Relaxed surfaces of Cu32Ag6K (P-3m1)

Miller indices refer to the conventional cell with roughly a = 5.0 Å, c = 25.3 Å. A slab's termination, or an adsorbate's site, needn't be the most stable one. Unless it was free, the lattice is the bulk crystal's, which may come from another functional.

A (01-11) slab (18 Ag, 96 Cu and 3 K atoms), relaxed in r2SCAN:
117
Lattice="5.0177 0 0 -2.5088 25.7629 0 0 0 28.8298" pbc="T T F"
Cu 0 18.698 7.75
Cu 2.509 18.453 7.922
Cu -1.279 20.642 8.185
Cu 1.279 20.642 8.185
Cu 0 22.719 8.544
Cu 2.509 22.738 8.551
Ag 0 16.421 8.747
Cu -1.252 24.835 8.879
Cu 1.252 24.835 8.879
Cu 0 1.194 9.213
Cu 2.509 1.197 9.214
Ag 0 9.691 9.448
Cu 1.254 3.32 9.554
Cu 3.763 3.32 9.554
Cu 0 5.446 9.892
Cu 2.509 5.441 9.897
Ag 2.509 16.458 9.999
Cu -1.222 18.724 9.959
Cu 1.222 18.724 9.959
Cu 1.258 7.552 10.251
Cu 3.759 7.552 10.251
Cu 0 20.881 10.333
Cu 2.509 20.874 10.338
K 2.509 13.222 10.486
Ag 2.509 9.894 10.622
Cu -1.254 23.031 10.682
Cu 1.254 23.031 10.682
Cu 0 25.184 11.019
Cu 2.509 25.187 11.018
Cu 1.255 1.575 11.357
Cu 3.762 1.575 11.357
Ag 0 16.5 11.446
Cu 0 3.725 11.702
Cu 2.509 3.727 11.707
Cu 1.25 5.883 12.05
Cu 3.768 5.883 12.05
Ag 0 10.724 11.969
Cu 0 19.102 12.129
Cu 2.509 19.095 12.094
Cu 2.509 8.016 12.429
Cu 0 8.083 12.396
Cu -1.255 21.261 12.484
Cu 1.255 21.261 12.484
Ag 2.509 16.564 12.811
Cu 0 23.42 12.827
Cu 2.509 23.432 12.823
Cu -1.252 25.583 13.169
Cu 1.252 25.583 13.169
Ag 2.509 10.603 13.34
Cu 0 1.974 13.507
Cu 2.509 1.978 13.51
Cu 1.252 4.138 13.852
Cu 3.766 4.138 13.852
Ag 0 17.203 14.101
Cu 0 6.309 14.193
Cu 2.509 6.282 14.207
Cu -1.269 19.503 14.276
Cu 1.269 19.503 14.276
K 0 13.981 14.415
Cu 1.269 8.459 14.554
Cu 3.749 8.459 14.554
Cu 0 21.653 14.636
Cu 2.509 21.68 14.622
Ag 0 10.759 14.729
Cu -1.252 23.824 14.977
Cu 1.252 23.824 14.977
Cu 0 0.22 15.319
Cu 2.509 0.225 15.323
Ag 2.509 17.359 15.49
Cu 1.252 2.379 15.661
Cu 3.766 2.379 15.661
Cu 0 4.541 16.003
Cu 2.509 4.53 16.007
Ag 2.509 11.398 16.018
Cu 1.255 6.701 16.346
Cu 3.763 6.701 16.346
Cu 0 19.879 16.434
Cu 2.509 19.946 16.401
Cu 0 8.86 16.7
Cu 2.509 8.867 16.735
Cu -1.25 22.079 16.78
Cu 1.25 22.079 16.78
Ag 0 17.237 16.861
Cu 0 24.237 17.127
Cu 2.509 24.234 17.123
Ag 0 11.462 17.384
Cu 1.254 0.624 17.473
Cu 3.764 0.624 17.473
Cu 0 2.777 17.811
Cu 2.509 2.775 17.812
Cu 1.254 4.931 18.148
Cu 3.763 4.931 18.148
Ag 2.509 18.068 18.208
K 2.509 14.739 18.344
Cu 0 7.081 18.497
Cu 2.509 7.088 18.492
Cu -1.258 20.409 18.579
Cu 1.258 20.409 18.579
Ag 2.509 11.504 18.83
Cu 1.222 9.237 18.871
Cu 3.796 9.237 18.871
Cu 0 22.516 18.938
Cu 2.509 22.52 18.933
Cu -1.254 24.642 19.276
Cu 1.254 24.642 19.276
Ag 0 18.271 19.381
Cu 0 1.002 19.615
Cu 2.509 1.004 19.617
Cu 1.252 3.126 19.951
Cu 3.765 3.126 19.951
Ag 0 11.541 20.082
Cu 0 5.242 20.286
Cu 2.509 5.224 20.279
Cu 1.279 7.32 20.645
Cu 3.739 7.32 20.645
Cu 2.509 9.508 20.908
Cu 0 9.264 21.079

A (01-12) slab (18 Ag, 96 Cu and 3 K atoms), relaxed in r2SCAN:
117
Lattice="5.0177 0 0 0 26.8398 0 0 0 27.3971" pbc="T T F"
Cu 1.256 0.686 8.548
Cu 3.761 0.686 8.548
Ag 2.509 9.492 8.49
Cu 1.246 19.004 8.51
Cu 3.772 19.004 8.51
Cu 0 21.114 8.504
Cu 2.509 21.103 8.521
Cu 1.255 23.239 8.536
Cu 3.763 23.239 8.536
Cu 0 25.38 8.545
Cu 2.509 25.378 8.542
Cu 0 2.829 8.556
Cu 2.509 2.846 8.554
Cu 1.234 4.985 8.563
Cu 3.784 4.985 8.563
Cu 2.509 7.017 8.601
Cu 0 7.247 8.607
Ag 2.509 16.764 8.632
Ag 0 10.101 9.604
Ag 0 16.962 9.832
K 2.509 13.576 9.855
Cu 0 19.588 10.539
Cu 0 1.396 10.611
Cu 2.509 1.403 10.605
Cu 1.251 3.581 10.615
Cu 3.767 3.581 10.615
Cu 0 5.798 10.605
Cu 2.509 5.752 10.65
Cu 1.277 8.01 10.605
Cu 3.741 8.01 10.605
Cu 2.509 19.532 10.586
Cu 1.258 21.726 10.592
Cu 3.76 21.726 10.592
Cu 0 23.891 10.604
Cu 2.509 23.897 10.598
Cu 1.254 26.065 10.608
Cu 3.763 26.065 10.608
Ag 2.509 10.531 10.975
Ag 2.509 16.957 11.363
Ag 0 11.303 12.149
Ag 0 17.833 12.497
Cu 1.25 20.211 12.637
Cu 3.768 20.211 12.637
Cu 2.509 22.419 12.643
Cu 1.255 2.134 12.668
Cu 3.763 2.134 12.668
Cu 0 4.333 12.661
Cu 2.509 4.324 12.682
Cu 1.251 6.53 12.666
Cu 3.767 6.53 12.666
Cu 0 8.719 12.67
Cu 0 22.397 12.661
Cu 1.252 24.595 12.667
Cu 3.766 24.595 12.667
Cu 0 26.783 12.673
Cu 2.509 26.785 12.663
Cu 2.509 8.686 12.757
Ag 2.509 11.515 13.539
K 0 14.827 13.699
Ag 2.509 18.139 13.858
Cu 2.509 20.968 14.64
Cu 1.255 0.68 14.729
Cu 3.763 0.68 14.729
Cu 0 2.871 14.724
Cu 2.509 2.869 14.734
Cu 1.252 5.059 14.73
Cu 3.766 5.059 14.73
Cu 0 7.257 14.736
Cu 0 20.935 14.727
Cu 1.251 23.124 14.731
Cu 3.767 23.124 14.731
Cu 0 25.321 14.736
Cu 2.509 25.33 14.715
Cu 2.509 7.235 14.754
Cu 1.25 9.443 14.76
Cu 3.768 9.443 14.76
Ag 0 11.821 14.9
Ag 0 18.351 15.248
Ag 2.509 12.697 16.034
Ag 2.509 19.122 16.422
Cu 2.509 23.902 16.747
Cu 0 1.418 16.786
Cu 2.509 1.411 16.792
Cu 1.254 3.589 16.79
Cu 3.763 3.589 16.79
Cu 0 5.763 16.793
Cu 2.509 5.757 16.799
Cu 1.258 7.928 16.805
Cu 3.76 7.928 16.805
Cu 2.509 10.122 16.811
Cu 1.277 21.644 16.792
Cu 3.741 21.644 16.792
Cu 0 23.856 16.792
Cu 1.251 26.072 16.782
Cu 3.767 26.072 16.782
Cu 0 10.066 16.858
K 2.509 16.078 17.542
Ag 0 12.692 17.565
Ag 0 19.553 17.793
Cu 1.256 2.128 18.849
Cu 3.761 2.128 18.849
Ag 2.509 12.89 18.765
Cu 0 22.407 18.79
Cu 2.509 22.637 18.796
Cu 1.234 24.669 18.834
Cu 3.784 24.669 18.834
Cu 0 26.825 18.841
Cu 2.509 26.808 18.843
Cu 0 4.273 18.852
Cu 2.509 4.276 18.855
Cu 1.255 6.415 18.861
Cu 3.763 6.415 18.861
Cu 0 8.54 18.893
Cu 2.509 8.551 18.876
Cu 1.246 10.65 18.887
Cu 3.772 10.65 18.887
Ag 2.509 20.161 18.907

A (0001) slab (6 Ag, 32 Cu and 1 K atoms), relaxed in r2SCAN with the first 28 atoms held:
39
Lattice="5.0177 0 0 -2.5088 4.3454 0 0 0 38.0704" pbc="T T F"
Cu 0 1.455 13.219
Cu -1.249 3.618 13.219
Cu 1.249 3.618 13.219
Cu 2.509 1.448 13.258
Cu 1.252 0.723 15.295
Cu 3.766 0.723 15.295
Cu 0 2.897 15.286
Cu 2.509 2.9 15.295
Cu 0 0 17.365
Cu -1.254 2.173 17.363
Cu 1.254 2.173 17.363
Cu 0 4.345 17.363
Cu 0 1.449 19.438
Cu 2.509 1.448 19.437
Cu -1.254 3.621 19.438
Cu 1.254 3.621 19.438
Cu 1.255 0.724 21.516
Cu 3.763 0.724 21.516
Cu 0 2.897 21.517
Cu 2.509 2.897 21.516
Cu 0 0 23.588
Cu 2.509 0.001 23.591
Cu 1.255 2.172 23.591
Cu 3.763 2.172 23.591
Cu 0 1.446 25.659
Cu 2.509 1.448 25.667
Cu -1.257 3.623 25.659
Cu 1.257 3.623 25.659
K 0 0 8.011
Ag 2.509 1.448 10.63
Ag 0 2.897 10.851
Ag 0 0 11.037
Cu 1.255 0.724 27.747
Cu 3.763 0.724 27.747
Cu 0 2.897 27.662
Cu 2.509 2.897 27.747
Ag 0 0 30.019
Ag 2.509 1.448 30.023
Ag 0 2.897 30.191

A (10-10) slab (18 Ag, 96 Cu and 3 K atoms), relaxed in r2SCAN with the first 74 atoms held:
117
Lattice="5.0177 0 0 0 25.3938 0 0 0 31.5066" pbc="T T F"
Cu 0 5.182 12.135
Cu 2.509 5.19 12.132
Ag 2.509 9.598 12.132
Ag 2.509 15.58 12.132
Cu 0 18.136 12.125
Cu 2.509 18.175 12.132
Cu 0 24.355 12.132
Cu 2.509 24.353 12.132
Cu 1.255 1.039 12.856
Cu 3.763 1.039 12.856
Cu 1.26 7.258 12.853
Cu 3.757 7.258 12.853
Cu 1.252 20.212 12.858
Cu 3.766 20.212 12.858
Cu 0 3.111 13.581
Cu 2.509 3.114 13.58
Ag 0 9.486 13.581
K 0 12.697 13.581
Ag 0 15.907 13.581
Cu 0 22.282 13.581
Cu 2.509 22.28 13.581
Cu 1.252 5.182 14.303
Cu 3.766 5.182 14.303
Cu 1.26 18.136 14.308
Cu 3.757 18.136 14.308
Cu 1.255 24.355 14.305
Cu 3.763 24.355 14.305
Cu 0 1.039 15.029
Cu 2.509 1.04 15.029
Cu 2.509 7.219 15.029
Cu 0 7.258 15.036
Ag 2.509 9.814 15.029
Ag 2.509 15.796 15.029
Cu 0 20.212 15.026
Cu 2.509 20.203 15.029
Cu 1.254 3.114 15.754
Cu 3.764 3.114 15.754
Cu 1.255 22.28 15.753
Cu 3.763 22.28 15.753
Cu 0 5.19 16.478
Cu 2.509 5.182 16.48
Ag 0 9.598 16.478
Ag 0 15.58 16.478
Cu 2.509 18.136 16.471
Cu 0 18.175 16.478
Cu 0 24.353 16.478
Cu 2.509 24.355 16.477
Cu 1.254 1.039 17.202
Cu 3.763 1.039 17.202
Cu 1.249 7.258 17.198
Cu 3.769 7.258 17.198
Cu 1.257 20.212 17.203
Cu 3.761 20.212 17.203
Cu 0 3.114 17.925
Cu 2.509 3.111 17.926
Ag 2.509 9.486 17.926
K 2.509 12.697 17.926
Ag 2.509 15.907 17.926
Cu 0 22.28 17.927
Cu 2.509 22.282 17.926
Cu 1.257 5.182 18.649
Cu 3.761 5.182 18.649
Cu 1.249 18.136 18.654
Cu 3.769 18.136 18.654
Cu 1.254 24.355 18.65
Cu 3.763 24.355 18.65
Cu 0 1.04 19.375
Cu 2.509 1.039 19.375
Cu 0 7.219 19.375
Cu 2.509 7.258 19.381
Ag 0 9.814 19.375
Ag 0 15.796 19.375
Cu 0 20.203 19.375
Cu 2.509 20.212 19.372
Cu 0 18.634 7.756
Cu 2.509 18.345 7.859
Ag 0 16.206 8.161
Cu 1.283 20.441 8.543
Cu 3.735 20.441 8.543
Cu 0 22.412 9.261
Cu 2.509 22.433 9.272
Ag 2.509 15.919 9.355
Cu 1.233 18.156 9.919
Cu 3.785 18.156 9.919
Cu 1.252 24.436 9.976
Cu 3.766 24.436 9.976
Cu 0 1.077 10.697
Cu 2.509 1.075 10.695
Cu 0 20.219 10.676
Cu 2.509 20.219 10.685
Ag 0 15.798 10.841
Cu 1.255 3.124 11.411
Cu 3.763 3.124 11.411
Cu 1.253 22.289 11.405
Cu 3.764 22.289 11.405
Cu 1.256 3.102 20.1
Cu 3.762 3.102 20.1
Cu 1.254 22.272 20.096
Cu 3.764 22.272 20.096
Ag 2.509 9.73 20.666
Cu 0 5.166 20.822
Cu 2.509 5.168 20.829
Cu 0 24.324 20.815
Cu 2.509 24.322 20.813
Cu 1.256 0.968 21.532
Cu 3.761 0.968 21.532
Cu 1.277 7.237 21.56
Cu 3.74 7.237 21.56
K 0 12.727 21.555
Cu 0 2.976 22.239
Cu 2.509 2.995 22.248
Ag 0 9.462 22.155
Cu 1.23 4.974 22.969
Cu 3.788 4.974 22.969
Ag 2.509 9.271 23.324
Cu 0 7.068 23.624
Cu 2.509 6.82 23.709

A (01-13) slab (18 Ag, 96 Cu and 3 K atoms), relaxed in r2SCAN with the first 58 atoms held:
117
Lattice="5.0177 0 0 -2.5088 28.5445 0 0 0 29.6781" pbc="T T F"
Cu -1.254 27.951 12.092
Cu 1.254 27.951 12.092
Cu 0 25.775 12.396
Cu 2.509 25.776 12.394
Cu -1.257 23.604 12.697
Cu 1.257 23.604 12.697
Cu 0 9.068 12.831
Cu 2.509 9.106 12.819
Ag 2.509 18.683 12.779
K 0 15.265 12.906
Ag 2.509 11.846 13.033
Cu 2.509 21.423 12.993
Cu 0 21.461 12.981
Cu 1.257 6.925 13.115
Cu 3.761 6.925 13.115
Cu 0 4.754 13.416
Cu 2.509 4.753 13.418
Cu 1.254 2.578 13.72
Cu 3.763 2.578 13.72
Cu 0 0.398 14.026
Cu 2.509 0.399 14.025
Ag 0 19.153 14.167
Cu -1.254 26.767 14.328
Cu 1.254 26.767 14.328
Ag 0 12.408 14.372
Cu 0 24.589 14.632
Cu 2.509 24.595 14.626
Cu 1.26 10.093 14.743
Cu 3.757 10.093 14.743
Cu -1.249 22.42 14.935
Cu 1.249 22.42 14.935
Cu 2.509 7.925 15.046
Cu 0 7.919 15.052
Ag 2.509 20.105 15.306
Cu 1.255 5.747 15.35
Cu 3.763 5.747 15.35
Ag 2.509 13.361 15.512
Cu 0 3.572 15.653
Cu 2.509 3.57 15.653
Cu 1.254 1.391 15.958
Cu 3.763 1.391 15.958
Cu 0 27.761 16.26
Cu 2.509 27.759 16.262
Ag 0 20.668 16.645
Cu -1.252 25.589 16.563
Cu 1.252 25.589 16.563
Cu 0 11.09 16.685
Cu 2.509 11.053 16.697
K 2.509 17.249 16.772
Cu 2.509 23.446 16.847
Ag 0 13.831 16.899
Cu 0 23.408 16.859
Cu 1.252 8.909 16.981
Cu 3.766 8.909 16.981
Cu 0 6.737 17.284
Cu 2.509 6.739 17.282
Cu 1.255 4.562 17.586
Cu 3.763 4.562 17.586
Ag 2.509 9.158 8.334
Cu 2.509 6.799 9.015
Cu 0 7.028 8.963
Cu 1.233 4.79 9.262
Cu 3.785 4.79 9.262
Ag 0 9.846 9.362
Cu 0 2.655 9.556
Cu 2.509 2.672 9.553
Cu 1.257 0.527 9.85
Cu 3.761 0.527 9.85
Cu 0 26.931 10.162
Cu 2.509 26.936 10.162
Cu -1.255 24.795 10.46
Cu 1.255 24.795 10.46
Ag 2.509 10.58 10.626
Cu 0 22.662 10.738
Cu 2.509 22.664 10.746
Cu 1.272 8.089 10.845
Cu 3.745 8.089 10.845
Cu -1.269 20.564 11.066
Cu 1.269 20.564 11.066
Cu 0 5.908 11.168
Cu 2.509 5.868 11.219
Cu 1.25 3.713 11.488
Cu 3.768 3.713 11.488
Ag 0 18.379 11.558
Ag 0 11.407 11.744
Cu 0 1.55 11.787
Cu 2.509 1.556 11.783
Cu 0 2.419 17.892
Cu 2.509 2.413 17.896
Ag 2.509 21.009 18
Ag 2.509 14.165 18.128
Cu 1.25 0.257 18.192
Cu 3.768 0.257 18.192
Cu 0 26.648 18.463
Cu 2.509 26.612 18.51
Cu 1.242 11.966 18.604
Cu 3.776 11.966 18.604
Cu -1.246 24.437 18.832
Cu 1.246 24.437 18.832
Cu 0 9.861 18.927
Cu 2.509 9.861 18.936
Ag 0 22.014 19.007
Cu 1.254 7.724 19.218
Cu 3.764 7.724 19.218
Cu 0 5.579 19.516
Cu 2.509 5.583 19.515
Cu 1.256 3.44 19.827
Cu 3.761 3.44 19.827
Cu 0 1.307 20.124
Cu 2.509 1.292 20.127
Ag 2.509 22.611 20.33
Cu -1.274 27.713 20.42
Cu 1.274 27.713 20.42
K 0 19.426 20.641
Cu 2.509 25.478 20.716
Cu 0 25.692 20.667
Ag 0 23.314 21.357

A (10-10) slab (18 Ag, 96 Cu and 3 K atoms), relaxed in r2SCAN with the first 71 atoms held:
117
Lattice="5.0177 0 0 0 25.3938 0 0 0 31.4866" pbc="T T F"
Cu 1.257 5.182 12.121
Cu 3.761 5.182 12.121
Cu 1.249 18.136 12.125
Cu 3.769 18.136 12.125
Cu 1.254 24.355 12.122
Cu 3.763 24.355 12.122
Cu 0 1.04 12.846
Cu 2.509 1.039 12.847
Cu 0 7.219 12.846
Ag 0 9.814 12.846
Ag 0 15.796 12.846
Cu 0 20.203 12.846
Cu 2.509 20.212 12.844
Cu 2.509 7.258 12.853
Cu 1.255 3.114 13.571
Cu 3.763 3.114 13.571
Cu 1.254 22.28 13.57
Cu 3.764 22.28 13.57
Cu 0 5.182 14.298
Cu 2.509 5.19 14.295
Ag 2.509 9.598 14.295
Ag 2.509 15.58 14.295
Cu 0 18.136 14.288
Cu 2.509 18.175 14.295
Cu 0 24.355 14.295
Cu 2.509 24.353 14.295
Cu 1.255 1.039 15.019
Cu 3.763 1.039 15.019
Cu 1.26 7.258 15.016
Cu 3.757 7.258 15.016
Cu 1.252 20.212 15.02
Cu 3.766 20.212 15.02
Cu 0 3.111 15.743
Cu 2.509 3.114 15.743
Ag 0 9.486 15.743
K 0 12.697 15.743
Ag 0 15.907 15.743
Cu 0 22.282 15.743
Cu 2.509 22.28 15.744
Cu 1.252 5.182 16.466
Cu 3.766 5.182 16.466
Cu 1.26 18.136 16.471
Cu 3.757 18.136 16.471
Cu 1.255 24.355 16.468
Cu 3.763 24.355 16.468
Cu 0 1.039 17.192
Cu 2.509 1.04 17.192
Cu 2.509 7.219 17.192
Cu 0 7.258 17.198
Ag 2.509 9.814 17.192
Ag 2.509 15.796 17.192
Cu 0 20.212 17.189
Cu 2.509 20.203 17.192
Cu 1.254 3.114 17.916
Cu 3.764 3.114 17.916
Cu 1.255 22.28 17.916
Cu 3.763 22.28 17.916
Cu 0 5.19 18.64
Cu 2.509 5.182 18.643
Ag 0 9.598 18.64
Ag 0 15.58 18.64
Cu 2.509 18.136 18.634
Cu 0 18.175 18.64
Cu 0 24.353 18.64
Cu 2.509 24.355 18.64
Cu 1.254 1.039 19.364
Cu 3.763 1.039 19.364
Cu 1.249 7.258 19.361
Cu 3.769 7.258 19.361
Cu 1.257 20.212 19.366
Cu 3.761 20.212 19.366
Cu 1.253 18.281 7.899
Cu 3.765 18.281 7.899
Cu 0 20.324 8.507
Cu 2.509 20.322 8.51
Ag 2.509 16.038 8.668
Cu 1.254 22.354 9.227
Cu 3.764 22.354 9.227
Ag 0 15.697 10.038
Cu 2.509 18.223 9.993
Cu 0 18.253 9.975
Cu 0 24.392 9.953
Cu 2.509 24.396 9.952
Cu 1.254 1.048 10.678
Cu 3.764 1.048 10.678
Cu 1.258 20.268 10.683
Cu 3.76 20.268 10.683
Cu 0 3.109 11.399
Cu 2.509 3.107 11.398
Cu 0 22.306 11.392
Cu 2.509 22.312 11.396
Ag 2.509 15.903 11.456
Ag 2.509 9.404 11.564
K 2.509 12.707 11.693
K 2.509 12.686 19.793
Ag 2.509 15.99 19.923
Ag 2.509 9.491 20.031
Cu 0 3.088 20.094
Cu 2.509 3.082 20.091
Cu 0 22.285 20.088
Cu 2.509 22.287 20.088
Cu 1.258 5.125 20.804
Cu 3.76 5.125 20.804
Cu 1.254 24.346 20.809
Cu 3.764 24.346 20.809
Ag 0 9.696 21.448
Cu 0 1.002 21.534
Cu 2.509 0.998 21.534
Cu 0 7.141 21.511
Cu 2.509 7.171 21.493
Cu 1.254 3.04 22.259
Cu 3.764 3.04 22.259
Ag 2.509 9.356 22.819
Cu 0 5.07 22.98
Cu 2.509 5.072 22.977
Cu 1.253 7.112 23.588
Cu 3.765 7.112 23.588

A (10-11) slab (18 Ag, 96 Cu and 3 K atoms), relaxed in r2SCAN with the first 39 atoms held:
117
Lattice="5.0177 0 0 2.5088 25.7629 0 0 0 27.7616" pbc="T T F"
Ag 2.509 14.135 12.063
Cu 1.252 3.52 12.45
Cu 3.766 3.52 12.45
Ag 5.018 7.884 12.463
Cu 2.509 16.693 12.501
Cu 5.018 16.656 12.488
Cu 3.764 20.861 12.479
Cu 6.271 20.861 12.479
Cu 2.509 25.077 12.466
Cu 5.018 25.078 12.466
K 5.018 11.049 13.005
Cu 1.254 1.237 13.53
Cu 3.764 1.237 13.53
Cu 2.509 5.405 13.508
Cu 5.018 5.442 13.521
Ag 5.018 14.214 13.546
Cu 2.509 22.783 13.543
Cu 5.018 22.784 13.543
Cu 3.766 18.578 13.56
Cu 6.27 18.578 13.56
Ag 2.509 7.963 13.946
Cu 2.509 3.153 14.595
Cu 5.018 3.162 14.594
Cu 3.757 16.288 14.639
Cu 6.278 16.288 14.639
Cu 2.509 20.495 14.622
Cu 5.018 20.497 14.621
Cu 3.763 24.71 14.607
Cu 6.272 24.71 14.607
Ag 2.509 13.859 14.955
Ag 5.018 7.506 15.337
Cu 2.509 0.868 15.671
Cu 5.018 0.87 15.671
Cu 1.249 5.078 15.653
Cu 3.769 5.078 15.653
Cu 2.509 18.204 15.698
Cu 5.018 18.212 15.697
Cu 3.763 22.418 15.685
Cu 6.272 22.418 15.685
Cu 2.509 0.015 8.229
Cu 5.018 0.017 8.228
Cu 1.257 4.16 8.193
Cu 3.761 4.16 8.193
Ag 5.018 15.164 8.2
Cu 5.018 17.645 8.237
Cu 2.509 17.404 8.277
Cu 3.763 21.627 8.258
Cu 6.272 21.627 8.258
Ag 2.509 8.37 8.4
Cu 5.018 6.043 9.144
Cu 1.254 1.919 9.166
Cu 3.764 1.919 9.166
Cu 2.509 6.008 9.225
Cu 3.739 19.376 9.225
Cu 6.296 19.376 9.225
Cu 2.509 23.527 9.187
Cu 5.018 23.525 9.191
K 2.509 11.625 9.258
Ag 2.509 14.919 9.371
Ag 5.018 8.538 9.739
Cu 2.509 3.804 10.292
Cu 5.018 3.826 10.28
Cu 3.782 17.024 10.334
Cu 6.254 17.024 10.334
Cu 2.509 21.248 10.34
Cu 5.018 21.235 10.332
Cu 3.763 25.414 10.308
Cu 6.273 25.414 10.308
Ag 5.018 14.492 10.812
Ag 2.509 8.185 11.139
Cu 2.509 1.582 11.376
Cu 5.018 1.592 11.374
Cu 1.25 5.774 11.356
Cu 3.768 5.774 11.356
Cu 2.509 18.948 11.399
Cu 5.018 18.943 11.392
Cu 3.765 23.159 11.395
Cu 6.271 23.159 11.395
Ag 5.018 13.369 16.187
Cu 1.259 2.762 16.746
Cu 3.759 2.762 16.746
Ag 2.509 7.19 16.67
Cu 2.509 16.019 16.778
Cu 5.018 15.963 16.802
Cu 3.763 20.154 16.775
Cu 6.272 20.154 16.775
Cu 2.509 24.351 16.764
Cu 5.018 24.352 16.765
K 2.509 10.382 17.271
Cu 1.254 0.522 17.835
Cu 3.764 0.522 17.835
Cu 5.018 4.63 17.762
Cu 2.509 4.678 17.76
Ag 2.509 13.643 17.764
Cu 2.509 22.098 17.846
Cu 5.018 22.096 17.847
Cu 3.767 17.937 17.869
Cu 6.268 17.937 17.869
Ag 5.018 7.166 18.13
Ag 5.018 13.419 18.913
Cu 2.509 2.422 18.964
Cu 5.018 2.414 18.973
Cu 3.756 15.702 18.969
Cu 6.28 15.702 18.969
Cu 2.509 19.832 18.985
Cu 5.018 19.826 18.995
Cu 3.764 23.992 18.969
Cu 6.271 23.992 18.969
Ag 2.509 6.671 19.402
Cu 1.248 4.369 19.829
Cu 3.769 4.369 19.829
Cu 2.509 0.141 19.9
Cu 5.018 0.134 19.902
Cu 2.509 17.586 19.949
Cu 3.764 21.735 19.925
Cu 6.272 21.735 19.925
Cu 5.018 17.57 19.953

A (10-11) slab (18 Ag, 96 Cu and 3 K atoms), relaxed in r2SCAN with the first 49 atoms held:
117
Lattice="5.0177 0 0 2.5088 25.7629 0 0 0 28.0231" pbc="T T F"
Ag 5.018 14.868 11.677
Cu 2.509 0.047 12.08
Cu 5.018 0.048 12.08
Cu 1.257 4.253 12.063
Cu 3.761 4.253 12.063
Ag 2.509 8.617 12.077
Cu 2.509 17.389 12.101
Cu 5.018 17.426 12.114
Cu 3.763 21.594 12.093
Cu 6.273 21.594 12.093
K 2.509 11.782 12.618
Cu 1.255 1.97 13.144
Cu 3.763 1.97 13.144
Cu 5.018 6.138 13.122
Cu 2.509 6.175 13.135
Ag 2.509 14.947 13.16
Cu 3.761 19.311 13.173
Cu 6.274 19.311 13.173
Cu 2.509 23.517 13.157
Cu 5.018 23.516 13.157
Ag 5.018 8.696 13.56
Cu 2.509 3.894 14.207
Cu 5.018 3.886 14.209
Cu 2.509 21.23 14.235
Cu 5.018 21.228 14.235
Cu 3.763 25.443 14.221
Cu 6.272 25.443 14.221
Cu 3.769 17.021 14.253
Cu 6.266 17.021 14.253
Ag 5.018 14.592 14.569
Ag 2.509 8.239 14.951
Cu 2.509 1.603 15.284
Cu 5.018 1.601 15.285
Cu 1.26 5.811 15.267
Cu 3.757 5.811 15.267
Cu 2.509 18.945 15.311
Cu 5.018 18.937 15.312
Cu 3.763 23.151 15.298
Cu 6.272 23.151 15.298
Ag 2.509 14.135 15.96
Cu 1.252 3.52 16.346
Cu 3.766 3.52 16.346
Ag 5.018 7.884 16.36
Cu 2.509 16.693 16.398
Cu 5.018 16.656 16.384
Cu 3.764 20.861 16.376
Cu 6.271 20.861 16.376
Cu 2.509 25.077 16.363
Cu 5.018 25.078 16.363
Cu 2.509 0.742 7.844
Cu 5.018 0.74 7.846
Cu 1.252 4.896 7.814
Cu 3.766 4.896 7.814
Cu 5.018 18.147 7.933
Cu 3.763 22.332 7.866
Cu 6.272 22.332 7.866
Ag 5.018 9.116 8.021
Cu 2.509 18.099 7.958
Cu 1.255 2.647 8.779
Cu 3.763 2.647 8.779
Cu 5.018 6.748 8.843
Cu 2.509 6.781 8.769
Cu 3.758 20.053 8.804
Cu 6.277 20.053 8.804
Cu 2.509 24.24 8.799
Cu 5.018 24.242 8.793
K 5.018 12.33 9.022
Ag 5.018 15.725 9.014
Ag 2.509 9.284 9.356
Cu 1.255 0.371 9.92
Cu 3.763 0.371 9.92
Cu 5.018 4.535 9.906
Cu 2.509 4.554 9.896
Cu 2.509 21.944 9.935
Cu 5.018 21.946 9.93
Cu 3.753 17.768 9.998
Cu 6.282 17.768 9.998
Ag 2.509 15.329 10.32
Ag 5.018 8.92 10.755
Cu 2.509 2.318 10.986
Cu 5.018 2.311 10.988
Cu 1.258 6.505 10.972
Cu 3.759 6.505 10.972
Cu 2.509 19.689 11.014
Cu 5.018 19.697 11.01
Cu 3.763 23.878 11
Cu 6.272 23.878 11
K 5.018 11.042 17.066
Cu 1.255 1.251 17.435
Cu 3.763 1.251 17.435
Cu 2.509 5.38 17.386
Cu 5.018 5.406 17.39
Ag 5.018 14.264 17.366
Cu 2.509 22.809 17.448
Cu 5.018 22.807 17.449
Cu 3.766 18.624 17.474
Cu 6.27 18.624 17.474
Ag 2.509 7.913 17.774
Cu 2.509 3.14 18.565
Cu 5.018 3.142 18.564
Cu 3.758 16.401 18.574
Cu 6.278 16.401 18.574
Cu 2.509 20.531 18.584
Cu 5.018 20.52 18.592
Cu 3.763 24.707 18.567
Cu 6.272 24.707 18.567
Ag 2.509 14.104 18.772
Ag 5.018 7.378 19.074
Cu 2.509 0.855 19.498
Cu 5.018 0.857 19.496
Cu 1.262 5.076 19.454
Cu 3.756 5.076 19.454
Cu 3.764 22.438 19.519
Cu 6.272 22.438 19.519
Cu 2.509 18.286 19.56
Cu 5.018 18.264 19.572
Ag 5.018 14.693 20.086
